Relaxed crystal structures

Fe2As (P4/nmm), relaxed in r2SCAN:
{"group": "P4/nmm", "origin": 1, "cell": {"a": 3.734, "c": 5.608}, "sites": [["Fe", "2a", 0, 0, 0], ["Fe", "2c", 0, 0.5, 0.3051], ["As", "2c", 0, 0.5, 0.7413]]}

CsFe2Zn2As3 (P4mm), relaxed in r2SCAN:
{"group": "P4mm", "cell": {"a": 4.099, "c": 10.55}, "sites": [["Cs", "1a", 0, 0, 0], ["As", "1b", 0.5, 0.5, 0.2245], ["Fe", "2c", 0.5, 0, 0.3484], ["As", "1a", 0, 0, 0.4804], ["Zn", "2c", 0.5, 0, 0.6393], ["As", "1b", 0.5, 0.5, 0.7694]]}

CsFe2Zn2As3 (P4mm), relaxed in PBE:
{"group": "P4mm", "cell": {"a": 4.121, "c": 10.327}, "sites": [["Cs", "1a", 0, 0, 0], ["As", "1b", 0.5, 0.5, 0.2306], ["Fe", "2c", 0.5, 0, 0.3493], ["As", "1a", 0, 0, 0.4627], ["Zn", "2c", 0.5, 0, 0.6288], ["As", "1b", 0.5, 0.5, 0.7648]]}

BaFeCu2As2 (Cmcm), relaxed in r2SCAN:
{"group": "Cmcm", "cell": {"a": 4.096, "b": 28.565, "c": 4.054}, "sites": [["Ba", "4c", 0, 0.3648, 0.25], ["Fe", "4c", 0, 0.7498, 0.25], ["Cu", "4c", 0, 0.528, 0.25], ["Cu", "4c", 0, 0.9749, 0.25], ["As", "4c", 0, 0.0705, 0.25], ["As", "4c", 0, 0.2025, 0.25]]}

Cs2Fe2Zn4As5 (I4/mmm), relaxed in r2SCAN:
{"group": "I4/mmm", "cell": {"a": 4.119, "c": 36.424}, "sites": [["As", "2a", 0, 0, 0], ["Zn", "8g", 0, 0.5, 0.0453], ["As", "4e", 0, 0, 0.4169], ["Cs", "4e", 0, 0, 0.148], ["As", "4e", 0, 0, 0.2856], ["Fe", "4d", 0, 0.5, 0.25]]}

CsFePd3As2 (I4/mmm), relaxed in r2SCAN:
{"group": "I4/mmm", "cell": {"a": 4.045, "c": 37.455}, "sites": [["Pd", "2a", 0, 0, 0], ["Pd", "2b", 0, 0, 0.5], ["Pd", "8g", 0, 0.5, 0.0511], ["As", "4e", 0, 0, 0.4131], ["Cs", "4e", 0, 0, 0.1494], ["As", "4e", 0, 0, 0.2856], ["Fe", "4d", 0, 0.5, 0.25]]}

BaFeCu2As2 (Cmcm), relaxed in PBE:
{"group": "Cmcm", "cell": {"a": 4.106, "b": 28.104, "c": 4.065}, "sites": [["Ba", "4c", 0, 0.3622, 0.25], ["Fe", "4c", 0, 0.7499, 0.25], ["Cu", "4c", 0, 0.5293, 0.25], ["Cu", "4c", 0, 0.9734, 0.25], ["As", "4c", 0, 0.0738, 0.25], ["As", "4c", 0, 0.2056, 0.25]]}
